Relaxed structures from a DFT study of Mo on Hf's site in free-standing monolayer 1T-HfSe2

They can include metastable forms and reference structures, such as a clean host or a free molecule. Learned potentials proposed many of the starting structures, and made any amorphous part.

A slab (Hf35MoSe72, charge +2), relaxed in r2SCAN+rVV10:
108
Lattice="22.5286 0 0 -11.2643 19.5103 0 0 0 19" pbc="T T F"
Se 16.943 1.108 7.929
Se -0.002 10.837 7.942
Se 3.761 10.825 7.934
Se 7.536 10.842 7.949
Se -1.883 14.101 7.937
Se 1.878 14.097 7.917
Se 5.649 14.077 7.917
Se 9.424 14.104 7.927
Se 7.527 17.34 7.915
Se -3.768 17.364 7.946
Se -0.005 17.363 7.934
Se 3.755 17.369 7.916
Se 11.281 17.369 7.868
Se 5.6 1.079 7.963
Se 9.386 1.095 7.962
Se 13.167 1.107 7.954
Se 20.744 1.094 7.988
Se -0.011 4.312 8.001
Se 3.712 4.302 7.986
Se 7.5 4.33 7.977
Se 11.272 4.341 7.986
Se 15.034 4.34 7.991
Se 18.806 4.331 8.008
Se -1.874 7.582 7.976
Se 1.874 7.568 7.958
Se 5.636 7.579 7.961
Se 9.393 7.586 7.985
Se 13.147 7.59 7.997
Se 16.891 7.595 7.988
Se -3.763 10.838 7.966
Se 11.272 10.842 7.987
Se 15.008 10.848 7.984
Se -5.644 14.097 7.965
Se 13.132 14.129 7.992
Se -7.549 17.335 7.974
Se 1.774 1.021 8.053
Mo 11.058 19.262 9.289
Hf 5.597 16.246 9.431
Hf 3.734 0.01 9.53
Hf 7.493 0.015 9.527
Hf 11.245 0.012 9.51
Hf 14.985 0.012 9.504
Hf 18.709 0 9.461
Hf 5.614 3.253 9.528
Hf 9.38 3.255 9.535
Hf 13.144 3.262 9.549
Hf 16.909 3.287 9.545
Hf -3.755 6.516 9.527
Hf 0.016 6.529 9.529
Hf 3.745 6.474 9.52
Hf 7.507 6.497 9.535
Hf 5.618 9.725 9.506
Hf 9.393 9.742 9.547
Hf -5.618 9.752 9.544
Hf -1.876 9.765 9.515
Hf 1.881 9.761 9.498
Hf -7.489 12.976 9.522
Hf -3.748 13.016 9.504
Hf -0.006 13.003 9.484
Hf 3.741 13.003 9.466
Hf 7.487 12.953 9.494
Hf 11.284 12.988 9.545
Hf 9.32 16.17 9.482
Hf -5.597 16.277 9.496
Hf -1.865 16.264 9.494
Hf 1.868 16.254 9.471
Hf 1.831 3.222 9.603
Hf -1.833 3.316 9.645
Hf 11.257 6.494 9.551
Hf 15.013 6.512 9.558
Hf 13.14 9.744 9.559
Hf -9.301 16.221 9.611
Se -0.034 2.032 11.032
Se 1.885 11.936 11.044
Se 0.01 15.184 11.043
Se 3.767 15.183 11.024
Se 7.509 15.216 11.048
Se 5.687 18.407 11.038
Se -9.565 18.496 10.969
Se 9.527 18.47 11.013
Se 3.748 2.144 11.105
Se 18.79 2.094 11.072
Se 7.499 2.164 11.083
Se 11.267 2.158 11.084
Se 15.04 2.15 11.079
Se 1.875 5.425 11.103
Se 5.619 5.413 11.085
Se 9.381 5.417 11.1
Se 13.148 5.418 11.11
Se 16.916 5.416 11.108
Se -1.871 5.451 11.132
Se -3.745 8.688 11.093
Se 0.009 8.684 11.075
Se 3.757 8.683 11.063
Se 7.496 8.676 11.082
Se 11.262 8.677 11.109
Se 15.029 8.679 11.109
Se -1.866 11.941 11.063
Se 9.373 11.943 11.076
Se 13.147 11.943 11.102
Se -5.629 11.954 11.089
Se 5.635 11.952 11.05
Se -7.496 15.204 11.12
Se -3.752 15.189 11.061
Se 11.224 15.214 11.057
Se -5.648 18.422 11.078
Se -1.868 18.427 11.062
Se 1.909 18.42 11.052

A slab (Hf35MoSe72, net moment 2 μB), relaxed in r2SCAN+rVV10:
108
Lattice="22.5286 0 0 -11.2643 19.5103 0 0 0 19" pbc="T T F"
Se 1.844 1.066 7.921
Se 5.616 1.074 7.942
Se 9.384 1.078 7.945
Se 13.147 1.078 7.947
Se 16.912 1.075 7.948
Se 20.681 1.066 7.923
Se -0.001 4.322 7.941
Se 3.738 4.327 7.943
Se 7.504 4.332 7.936
Se 11.265 4.333 7.939
Se 15.025 4.332 7.94
Se 18.789 4.326 7.948
Se 5.625 7.588 7.944
Se 9.385 7.589 7.938
Se 13.144 7.588 7.94
Se 16.904 7.586 7.947
Se 3.751 10.842 7.95
Se 7.506 10.847 7.945
Se 11.265 10.845 7.936
Se 15.022 10.845 7.945
Se -5.633 14.1 7.949
Se 9.387 14.111 7.944
Se 13.142 14.109 7.943
Se -7.522 17.35 7.938
Se -3.763 17.339 7.948
Se 7.521 17.351 7.942
Se 11.264 17.379 7.92
Se -1.871 7.582 7.952
Se 1.869 7.583 7.95
Se -3.751 10.84 7.951
Se 0 10.837 7.956
Se -1.878 14.091 7.955
Se 1.879 14.092 7.956
Se 5.633 14.101 7.951
Se 0.001 17.339 7.95
Se 3.763 17.34 7.952
Mo 0 -0.001 9.499
Hf 3.669 0 9.498
Hf 7.477 0 9.499
Hf 11.264 0 9.502
Hf 15.052 0 9.505
Hf 18.859 0.001 9.502
Hf -1.835 3.178 9.502
Hf 1.834 3.178 9.499
Hf 5.608 3.238 9.481
Hf 9.379 3.245 9.491
Hf 13.149 3.245 9.494
Hf 16.92 3.238 9.488
Hf -3.739 6.475 9.504
Hf 0 6.477 9.519
Hf 3.738 6.475 9.499
Hf 7.5 6.5 9.49
Hf 11.264 6.504 9.492
Hf 15.028 6.5 9.493
Hf -1.879 9.746 9.513
Hf 1.879 9.746 9.512
Hf -5.633 9.755 9.503
Hf 5.632 9.755 9.501
Hf 9.385 9.765 9.49
Hf 13.143 9.765 9.492
Hf -7.526 13.035 9.5
Hf -3.765 13.01 9.51
Hf 0 13.007 9.511
Hf 3.764 13.01 9.512
Hf 7.526 13.035 9.501
Hf 11.264 13.034 9.482
Hf -9.43 16.333 9.499
Hf -5.656 16.272 9.515
Hf -1.885 16.265 9.51
Hf 1.885 16.265 9.513
Hf 5.656 16.273 9.52
Hf 9.43 16.333 9.501
Se 5.631 5.41 11.05
Se 9.384 5.419 11.047
Se 13.142 5.419 11.05
Se 11.264 8.673 11.048
Se 0.001 2.131 11.079
Se 3.743 2.161 11.058
Se 7.5 2.172 11.05
Se 11.263 2.172 11.054
Se 15.027 2.172 11.055
Se 18.786 2.161 11.063
Se -1.877 5.4 11.058
Se 1.878 5.4 11.056
Se 16.897 5.411 11.055
Se -3.758 8.665 11.059
Se 0 8.664 11.066
Se 3.758 8.665 11.057
Se 7.513 8.669 11.052
Se 15.015 8.67 11.054
Se -5.64 11.925 11.057
Se -1.88 11.922 11.064
Se 1.88 11.922 11.064
Se 5.64 11.924 11.057
Se 9.395 11.929 11.051
Se 13.134 11.929 11.051
Se -7.526 15.185 11.055
Se -3.762 15.179 11.064
Se -0.001 15.177 11.065
Se 3.761 15.178 11.066
Se 7.527 15.185 11.057
Se 11.265 15.189 11.059
Se -9.418 18.444 11.077
Se -5.649 18.436 11.054
Se -1.883 18.433 11.057
Se 1.881 18.433 11.059
Se 5.649 18.436 11.059
Se 9.419 18.445 11.08

A slab (Hf35MoSe72, net moment 4 μB), relaxed in r2SCAN+rVV10:
108
Lattice="22.5286 0 0 -11.2643 19.5103 0 0 0 19" pbc="T T F"
Se 1.845 1.064 7.916
Se 5.617 1.075 7.942
Se 9.385 1.08 7.949
Se 16.911 1.072 7.95
Se 20.681 1.062 7.92
Se 0 4.32 7.932
Se 3.741 4.327 7.942
Se 7.507 4.335 7.943
Se 11.265 4.335 7.949
Se 15.022 4.332 7.942
Se 18.788 4.324 7.941
Se -1.871 7.582 7.941
Se 1.873 7.584 7.945
Se 13.141 7.589 7.948
Se 16.9 7.586 7.943
Se -3.753 10.841 7.944
Se 15.018 10.845 7.948
Se -5.635 14.099 7.947
Se -7.524 17.348 7.938
Se -3.762 17.339 7.947
Se 7.521 17.347 7.949
Se 11.262 17.376 7.925
Se 13.147 1.079 7.953
Se 5.629 7.589 7.952
Se 9.386 7.591 7.953
Se 0.003 10.839 7.951
Se 3.756 10.843 7.957
Se 7.509 10.847 7.961
Se 11.262 10.846 7.952
Se -1.877 14.093 7.952
Se 1.883 14.093 7.96
Se 5.636 14.1 7.963
Se 9.386 14.108 7.959
Se 13.137 14.108 7.951
Se 0.003 17.34 7.954
Se 3.765 17.338 7.959
Mo 0 0 9.499
Hf 3.669 0 9.495
Hf 7.478 0 9.5
Hf 11.264 0 9.507
Hf 15.051 0 9.509
Hf 18.859 0.001 9.504
Hf -1.834 3.177 9.495
Hf 1.834 3.177 9.493
Hf 5.608 3.238 9.483
Hf 9.379 3.246 9.499
Hf 13.149 3.245 9.5
Hf 16.92 3.239 9.485
Hf -3.738 6.475 9.493
Hf 0 6.475 9.507
Hf 3.739 6.476 9.499
Hf 7.5 6.5 9.502
Hf 11.265 6.504 9.505
Hf 15.029 6.501 9.496
Hf -1.879 9.745 9.503
Hf 1.879 9.745 9.509
Hf -5.632 9.755 9.498
Hf 5.632 9.755 9.513
Hf 9.386 9.765 9.509
Hf 13.144 9.766 9.502
Hf -7.525 13.036 9.503
Hf -3.764 13.011 9.506
Hf 0 13.007 9.51
Hf 3.764 13.01 9.52
Hf 7.526 13.034 9.517
Hf 11.264 13.036 9.497
Hf -9.431 16.334 9.503
Hf -5.657 16.273 9.513
Hf -1.886 16.265 9.51
Hf 1.884 16.265 9.518
Hf 5.655 16.272 9.53
Hf 9.428 16.334 9.511
Se -1.876 5.401 11.048
Se 1.874 5.399 11.049
Se 0.001 2.133 11.074
Se 3.74 2.16 11.056
Se 7.498 2.17 11.054
Se 11.264 2.171 11.06
Se 15.03 2.173 11.058
Se 18.789 2.164 11.06
Se 5.627 5.408 11.055
Se 9.385 5.417 11.059
Se 13.147 5.419 11.057
Se 16.902 5.411 11.051
Se -3.756 8.664 11.051
Se -0.002 8.662 11.058
Se 3.753 8.662 11.06
Se 7.511 8.667 11.066
Se 11.267 8.673 11.062
Se 15.021 8.669 11.056
Se -5.637 11.923 11.055
Se -1.881 11.92 11.058
Se 1.876 11.919 11.066
Se 5.637 11.923 11.07
Se 9.396 11.93 11.069
Se 13.138 11.93 11.061
Se -7.523 15.186 11.056
Se -3.762 15.177 11.061
Se -0.003 15.176 11.065
Se 3.759 15.178 11.075
Se 7.527 15.187 11.07
Se 11.267 15.192 11.07
Se -9.417 18.447 11.078
Se -5.65 18.436 11.053
Se -1.884 18.431 11.058
Se 1.881 18.432 11.064
Se 5.65 18.439 11.065
Se 9.421 18.449 11.084

A slab (Hf35MoSe72, charge +1, net moment 1 μB), relaxed in r2SCAN+rVV10:
108
Lattice="22.5286 0 0 -11.2643 19.5103 0 0 0 19" pbc="T T F"
Se 1.846 1.065 7.92
Se 5.615 1.075 7.943
Se 9.382 1.079 7.941
Se 13.146 1.078 7.941
Se 16.913 1.074 7.942
Se 20.685 1.063 7.921
Se 0.001 4.319 7.938
Se 3.739 4.326 7.944
Se 7.504 4.332 7.937
Se 11.264 4.333 7.937
Se 15.026 4.331 7.936
Se 18.791 4.324 7.943
Se -1.869 7.58 7.945
Se 1.871 7.58 7.946
Se 5.626 7.587 7.943
Se 9.385 7.588 7.938
Se 13.144 7.587 7.938
Se 16.904 7.585 7.942
Se -3.751 10.839 7.944
Se 0.001 10.836 7.948
Se 3.753 10.84 7.945
Se 7.508 10.846 7.943
Se 11.265 10.845 7.937
Se 15.022 10.844 7.942
Se -5.633 14.098 7.944
Se -1.879 14.091 7.947
Se 1.88 14.091 7.948
Se 5.635 14.099 7.945
Se 9.389 14.109 7.944
Se 13.142 14.108 7.943
Se -7.522 17.349 7.936
Se -3.764 17.339 7.944
Se 0 17.339 7.943
Se 3.764 17.339 7.944
Se 7.523 17.348 7.937
Se 11.266 17.375 7.917
Hf 3.67 0 9.498
Hf 7.477 -0.001 9.499
Hf 11.264 -0.001 9.497
Hf 15.052 0 9.498
Hf 18.862 0 9.498
Hf -1.833 3.176 9.5
Hf 1.834 3.175 9.502
Hf 5.608 3.239 9.485
Hf 9.379 3.245 9.492
Hf 13.149 3.244 9.491
Hf 16.921 3.237 9.484
Hf -3.738 6.474 9.498
Hf 0.001 6.475 9.514
Hf 3.738 6.474 9.5
Hf 7.5 6.5 9.492
Hf 11.265 6.502 9.493
Hf 15.029 6.499 9.491
Hf -1.879 9.744 9.506
Hf 1.88 9.745 9.507
Hf -5.631 9.754 9.498
Hf 5.632 9.754 9.5
Hf 9.386 9.765 9.493
Hf 13.144 9.764 9.492
Hf -7.526 13.035 9.499
Hf -3.764 13.009 9.506
Hf 0.001 13.006 9.504
Hf 3.765 13.01 9.506
Hf 7.526 13.034 9.5
Hf 11.266 13.034 9.486
Hf -9.43 16.334 9.5
Hf -5.657 16.271 9.513
Hf -1.885 16.264 9.505
Hf 1.885 16.265 9.506
Hf 5.656 16.273 9.513
Hf 9.429 16.331 9.501
Mo -11.26 19.5 9.501
Se 13.144 5.417 11.049
Se 0.002 2.129 11.079
Se 3.744 2.159 11.063
Se 7.501 2.17 11.053
Se 11.265 2.17 11.053
Se 15.028 2.17 11.052
Se 18.787 2.159 11.062
Se -1.876 5.4 11.056
Se 1.878 5.401 11.057
Se 5.631 5.41 11.054
Se 9.386 5.418 11.05
Se 16.899 5.409 11.053
Se -3.756 8.664 11.055
Se 0.001 8.664 11.062
Se 3.758 8.666 11.056
Se 7.513 8.669 11.055
Se 11.265 8.672 11.05
Se 15.017 8.668 11.053
Se -5.637 11.923 11.055
Se -1.878 11.921 11.06
Se 1.88 11.922 11.06
Se 5.639 11.925 11.056
Se 9.394 11.929 11.054
Se 13.136 11.928 11.054
Se -7.524 15.183 11.055
Se -3.76 15.177 11.061
Se 0 15.177 11.059
Se 3.761 15.178 11.062
Se 7.526 15.185 11.056
Se 11.265 15.188 11.063
Se -9.415 18.441 11.083
Se -5.648 18.434 11.055
Se -1.882 18.431 11.054
Se 1.881 18.431 11.054
Se 5.648 18.435 11.055
Se 9.419 18.443 11.08

A slab (Hf35MoSe72, net moment 2 μB), relaxed in HSE06:
108
Lattice="22.623 0 0 -11.3115 19.5921 0 0 0 19" pbc="T T F"
Se 1.852 1.072 7.926
Se 5.64 1.082 7.943
Se 9.421 1.085 7.943
Se 13.2 1.085 7.941
Se 16.982 1.082 7.941
Se 20.77 1.073 7.925
Se 0 4.341 7.94
Se 3.754 4.346 7.945
Se 18.868 4.347 7.943
Se 7.535 4.353 7.937
Se 11.311 4.354 7.937
Se 15.086 4.354 7.934
Se -1.878 7.614 7.946
Se 1.878 7.614 7.947
Se 5.648 7.62 7.944
Se 9.423 7.623 7.938
Se 13.198 7.623 7.937
Se 16.974 7.621 7.942
Se -3.768 10.888 7.944
Se 0 10.884 7.948
Se 3.767 10.887 7.944
Se 7.538 10.893 7.943
Se 11.311 10.893 7.936
Se 15.084 10.893 7.942
Se -5.657 14.161 7.946
Se -1.887 14.153 7.947
Se 1.886 14.152 7.947
Se 5.657 14.161 7.945
Se 9.426 14.171 7.942
Se 13.197 14.171 7.943
Se -7.552 17.424 7.938
Se -3.779 17.414 7.946
Se -0.001 17.414 7.944
Se 3.778 17.414 7.944
Se 7.552 17.424 7.937
Se 11.312 17.456 7.925
Mo 0.001 -0.001 9.498
Hf 3.684 0 9.499
Hf 7.509 0.001 9.5
Hf 11.312 0.001 9.498
Hf 15.115 0.001 9.497
Hf 18.939 0.001 9.499
Hf -1.841 3.189 9.503
Hf 1.84 3.19 9.504
Hf 5.631 3.252 9.484
Hf 9.418 3.26 9.491
Hf 13.204 3.259 9.49
Hf 16.991 3.253 9.481
Hf -3.754 6.502 9.499
Hf 0 6.503 9.516
Hf 3.754 6.502 9.501
Hf 7.532 6.528 9.492
Hf 11.312 6.531 9.492
Hf 15.091 6.528 9.49
Hf -5.656 9.796 9.498
Hf -1.887 9.786 9.506
Hf 1.887 9.786 9.506
Hf 5.656 9.796 9.5
Hf 9.425 9.806 9.491
Hf 13.198 9.807 9.491
Hf -7.557 13.09 9.499
Hf -3.78 13.065 9.505
Hf 0 13.062 9.503
Hf 3.78 13.065 9.505
Hf 7.557 13.09 9.498
Hf 11.311 13.09 9.483
Hf -5.679 16.341 9.515
Hf -1.893 16.333 9.506
Hf 1.892 16.334 9.505
Hf 5.678 16.341 9.514
Hf -9.47 16.403 9.499
Hf 9.468 16.404 9.5
Se 9.425 5.441 11.049
Se 13.199 5.441 11.048
Se 11.312 8.709 11.049
Se 0 2.137 11.075
Se 3.761 2.168 11.062
Se 7.534 2.179 11.053
Se 11.312 2.179 11.052
Se 15.09 2.179 11.05
Se 18.862 2.169 11.061
Se -1.886 5.424 11.056
Se 1.886 5.424 11.057
Se 5.655 5.432 11.054
Se 16.968 5.432 11.051
Se -3.773 8.701 11.054
Se 0 8.701 11.062
Se 3.773 8.701 11.056
Se 7.545 8.706 11.053
Se 15.079 8.705 11.052
Se -5.662 11.973 11.055
Se -1.886 11.971 11.059
Se 1.887 11.971 11.059
Se 5.662 11.974 11.055
Se 9.434 11.979 11.052
Se 13.19 11.978 11.052
Se -7.555 15.246 11.056
Se -3.774 15.239 11.062
Se 0.001 15.238 11.059
Se 3.776 15.24 11.061
Se 7.556 15.246 11.055
Se 11.312 15.251 11.06
Se -9.459 18.522 11.074
Se -5.671 18.511 11.056
Se -1.888 18.507 11.055
Se 1.889 18.507 11.054
Se 5.67 18.511 11.054
Se 9.458 18.521 11.074

A slab (Hf35MoSe72, net moment 4 μB), relaxed in HSE06:
108
Lattice="22.623 0 0 -11.3115 19.5921 0 0 0 19" pbc="T T F"
Se 1.851 1.07 7.924
Se 5.641 1.079 7.944
Se 9.423 1.082 7.948
Se 13.2 1.082 7.948
Se 16.982 1.079 7.944
Se 20.772 1.07 7.924
Se 0 4.346 7.941
Se 3.755 4.347 7.945
Se 18.868 4.347 7.945
Se 7.537 4.351 7.939
Se 11.311 4.351 7.942
Se 15.086 4.351 7.939
Se 5.648 7.619 7.95
Se 9.424 7.619 7.942
Se 13.199 7.619 7.942
Se 16.974 7.619 7.949
Se 7.537 10.89 7.949
Se 11.311 10.889 7.938
Se 15.086 10.89 7.948
Se 9.425 14.166 7.944
Se 13.198 14.166 7.944
Se -7.551 17.421 7.938
Se 7.551 17.421 7.939
Se 11.311 17.453 7.923
Se -1.877 7.616 7.957
Se 1.877 7.616 7.957
Se -3.766 10.887 7.958
Se 0 10.884 7.965
Se 3.766 10.887 7.958
Se -1.886 14.15 7.963
Se 1.886 14.15 7.963
Se -5.655 14.158 7.954
Se 5.655 14.158 7.954
Se -3.778 17.411 7.953
Se 0 17.411 7.955
Se 3.778 17.411 7.953
Mo 0 0.002 9.499
Hf 3.682 0.002 9.498
Hf 7.508 0.001 9.504
Hf 11.312 0.002 9.506
Hf 15.115 0.001 9.504
Hf 18.941 0.002 9.498
Hf -1.841 3.192 9.498
Hf 1.84 3.192 9.498
Hf 5.631 3.252 9.484
Hf 9.418 3.261 9.496
Hf 13.204 3.261 9.496
Hf 16.991 3.253 9.484
Hf -3.753 6.504 9.506
Hf 0 6.507 9.526
Hf 3.753 6.504 9.506
Hf 7.531 6.528 9.496
Hf 11.312 6.532 9.496
Hf 15.092 6.529 9.496
Hf -5.656 9.797 9.508
Hf -1.887 9.789 9.523
Hf 1.887 9.789 9.523
Hf 5.656 9.797 9.508
Hf 9.425 9.807 9.495
Hf 13.198 9.807 9.495
Hf -7.558 13.091 9.504
Hf -3.781 13.066 9.52
Hf 0 13.064 9.522
Hf 3.781 13.066 9.52
Hf 7.558 13.091 9.504
Hf 11.311 13.09 9.483
Hf -5.68 16.342 9.52
Hf -1.893 16.335 9.518
Hf 1.893 16.335 9.518
Hf 5.68 16.342 9.52
Hf -9.471 16.404 9.499
Hf 9.47 16.404 9.499
Se 0 2.142 11.072
Se 3.758 2.173 11.06
Se 7.531 2.184 11.055
Se 11.312 2.184 11.058
Se 15.092 2.184 11.055
Se 18.865 2.173 11.06
Se -1.886 5.425 11.061
Se 1.886 5.425 11.061
Se 5.655 5.435 11.056
Se 9.425 5.444 11.054
Se 13.198 5.444 11.053
Se 16.968 5.435 11.056
Se -3.775 8.703 11.066
Se 0 8.704 11.077
Se 3.775 8.703 11.066
Se 7.545 8.708 11.059
Se 11.312 8.712 11.053
Se 15.078 8.708 11.059
Se -5.665 11.977 11.064
Se -1.888 11.976 11.075
Se 1.888 11.976 11.076
Se 5.665 11.977 11.065
Se 9.435 11.981 11.055
Se 13.189 11.981 11.055
Se -3.778 15.246 11.072
Se 0 15.246 11.074
Se 3.777 15.246 11.072
Se -7.558 15.251 11.058
Se 7.559 15.251 11.058
Se 11.312 15.253 11.06
Se -9.46 18.526 11.072
Se -5.673 18.517 11.058
Se -1.89 18.514 11.063
Se 1.89 18.514 11.063
Se 5.673 18.517 11.058
Se 9.459 18.526 11.073

A slab (Hf35MoSe72, charge -1, net moment 3 μB), relaxed in r2SCAN+rVV10:
108
Lattice="22.5286 0 0 -11.2643 19.5103 0 0 0 19" pbc="T T F"
Se 1.844 1.064 7.918
Se 5.617 1.075 7.944
Se 20.681 1.063 7.921
Se 0 4.321 7.934
Se 3.74 4.327 7.944
Se 7.507 4.335 7.944
Se 11.264 4.335 7.949
Se 15.022 4.332 7.942
Se 18.788 4.325 7.943
Se -1.871 7.582 7.945
Se 1.872 7.584 7.949
Se 13.141 7.589 7.948
Se 16.9 7.586 7.945
Se -3.752 10.841 7.948
Se 15.019 10.845 7.949
Se -7.522 17.347 7.94
Se 7.521 17.346 7.95
Se 11.262 17.376 7.926
Se 9.385 1.079 7.951
Se 13.146 1.078 7.954
Se 16.911 1.072 7.95
Se 5.628 7.589 7.953
Se 9.385 7.59 7.953
Se 0.002 10.838 7.955
Se 3.755 10.843 7.959
Se 7.508 10.846 7.96
Se 11.262 10.845 7.95
Se -5.635 14.099 7.95
Se -1.878 14.092 7.956
Se 1.882 14.092 7.963
Se 5.634 14.1 7.964
Se 9.385 14.108 7.958
Se 13.138 14.108 7.951
Se -3.762 17.338 7.951
Se 0.002 17.339 7.956
Se 3.764 17.338 7.96
Mo 0 0 9.5
Hf 3.666 0 9.496
Hf 7.477 0.001 9.501
Hf 11.264 0 9.507
Hf 15.051 0 9.509
Hf 18.858 0.001 9.504
Hf -1.835 3.175 9.495
Hf 1.832 3.177 9.495
Hf 5.606 3.237 9.483
Hf 9.378 3.245 9.499
Hf 13.148 3.245 9.499
Hf 16.919 3.239 9.484
Hf -3.738 6.475 9.495
Hf 0 6.475 9.511
Hf 3.739 6.476 9.501
Hf 7.5 6.499 9.501
Hf 11.265 6.504 9.503
Hf 15.028 6.501 9.495
Hf -1.88 9.745 9.506
Hf 1.879 9.745 9.512
Hf -5.632 9.755 9.499
Hf 5.633 9.755 9.513
Hf 9.385 9.765 9.507
Hf 13.143 9.766 9.5
Hf -7.525 13.036 9.503
Hf -3.765 13.011 9.509
Hf 0 13.006 9.512
Hf 3.764 13.009 9.521
Hf 7.527 13.035 9.515
Hf 11.264 13.035 9.494
Hf -5.658 16.274 9.516
Hf -1.887 16.265 9.512
Hf 1.884 16.265 9.518
Hf 5.654 16.271 9.529
Hf 9.427 16.335 9.51
Hf 13.096 16.332 9.503
Se -1.877 5.401 11.048
Se 0 2.133 11.074
Se 3.741 2.16 11.055
Se 7.498 2.17 11.053
Se 11.264 2.171 11.059
Se 15.03 2.173 11.056
Se 18.788 2.163 11.059
Se 1.875 5.399 11.05
Se 5.628 5.408 11.054
Se 9.385 5.417 11.057
Se 13.146 5.419 11.054
Se 16.9 5.411 11.05
Se -3.757 8.663 11.052
Se -0.002 8.662 11.06
Se 3.754 8.661 11.06
Se 7.512 8.668 11.064
Se 11.267 8.673 11.059
Se 15.019 8.669 11.055
Se -5.638 11.923 11.055
Se -1.881 11.92 11.06
Se 1.876 11.92 11.067
Se 5.638 11.923 11.068
Se 9.396 11.929 11.065
Se 13.137 11.929 11.058
Se -7.525 15.185 11.056
Se -3.762 15.177 11.063
Se -0.002 15.176 11.066
Se 3.76 15.178 11.074
Se 7.527 15.186 11.067
Se 11.267 15.19 11.067
Se -9.418 18.446 11.077
Se -5.651 18.436 11.053
Se -1.884 18.432 11.058
Se 1.881 18.433 11.063
Se 5.65 18.439 11.063
Se 9.42 18.448 11.082

A slab (Hf35MoSe72, charge -1, net moment 3 μB), relaxed in HSE06:
108
Lattice="22.623 0 0 -11.3115 19.5921 0 0 0 19" pbc="T T F"
Se 1.855 1.07 7.932
Se 9.417 1.08 7.945
Se 13.197 1.081 7.932
Se 16.984 1.079 7.93
Se 20.773 1.072 7.922
Se 0.003 4.344 7.947
Se 7.532 4.349 7.937
Se 18.872 4.35 7.942
Se 11.308 4.351 7.927
Se 15.088 4.353 7.924
Se 5.645 7.617 7.945
Se 9.422 7.62 7.929
Se 13.2 7.622 7.928
Se 16.979 7.623 7.947
Se 3.763 10.884 7.95
Se 7.536 10.89 7.937
Se 11.313 10.891 7.929
Se 15.09 10.894 7.949
Se 5.654 14.157 7.941
Se 9.427 14.168 7.936
Se 13.202 14.17 7.947
Se -0.005 17.408 7.95
Se 3.776 17.408 7.938
Se 7.553 17.42 7.929
Se 11.316 17.454 7.925
Se 5.641 1.079 7.955
Se 3.756 4.346 7.953
Se -1.875 7.616 7.96
Se 1.877 7.614 7.96
Se -3.765 10.889 7.963
Se -0.001 10.882 7.966
Se 1.882 14.148 7.954
Se -5.654 14.16 7.964
Se -1.888 14.15 7.967
Se -7.548 17.421 7.951
Se -3.78 17.41 7.963
Mo 0 0 9.497
Hf 3.683 0 9.509
Hf 7.508 0.001 9.511
Hf 11.312 0 9.495
Hf 15.115 0 9.484
Hf 18.939 0 9.488
Hf -1.841 3.188 9.5
Hf 1.84 3.19 9.507
Hf 5.632 3.252 9.491
Hf 9.418 3.259 9.486
Hf 13.204 3.259 9.475
Hf 16.99 3.253 9.469
Hf -3.753 6.502 9.505
Hf 0 6.503 9.529
Hf 3.754 6.502 9.509
Hf 7.532 6.527 9.486
Hf 11.312 6.531 9.479
Hf 15.091 6.528 9.481
Hf -5.655 9.796 9.509
Hf -1.887 9.786 9.524
Hf 1.887 9.786 9.52
Hf 5.656 9.796 9.496
Hf 9.425 9.806 9.481
Hf 13.199 9.807 9.484
Hf -7.557 13.091 9.509
Hf -3.78 13.065 9.526
Hf 0 13.061 9.52
Hf 3.78 13.064 9.505
Hf 7.558 13.09 9.49
Hf 11.311 13.089 9.475
Hf -5.68 16.341 9.532
Hf -1.893 16.333 9.522
Hf 1.892 16.333 9.505
Hf 5.677 16.34 9.505
Hf -9.471 16.403 9.505
Hf 9.467 16.404 9.493
Se 11.315 2.183 11.042
Se 15.09 2.18 11.034
Se 9.428 5.443 11.039
Se 13.197 5.44 11.033
Se 16.964 5.429 11.044
Se 7.547 8.707 11.045
Se 11.311 8.708 11.036
Se 15.074 8.702 11.049
Se 5.665 11.975 11.049
Se 9.433 11.978 11.041
Se 13.185 11.976 11.048
Se 7.556 15.247 11.045
Se 1.893 18.512 11.046
Se 5.67 18.514 11.041
Se -0.002 2.138 11.074
Se 3.76 2.172 11.068
Se 7.537 2.184 11.056
Se 18.859 2.169 11.05
Se -1.887 5.422 11.061
Se 1.887 5.423 11.064
Se 5.659 5.435 11.055
Se -3.775 8.699 11.065
Se 0.001 8.701 11.076
Se 3.778 8.703 11.06
Se -5.665 11.973 11.067
Se -1.886 11.972 11.076
Se 1.892 11.974 11.068
Se -7.56 15.247 11.065
Se -3.775 15.243 11.078
Se 0.005 15.243 11.068
Se 3.778 15.243 11.056
Se 11.308 15.249 11.055
Se -9.464 18.523 11.077
Se -5.672 18.515 11.067
Se -1.884 18.513 11.062
Se 9.455 18.522 11.065
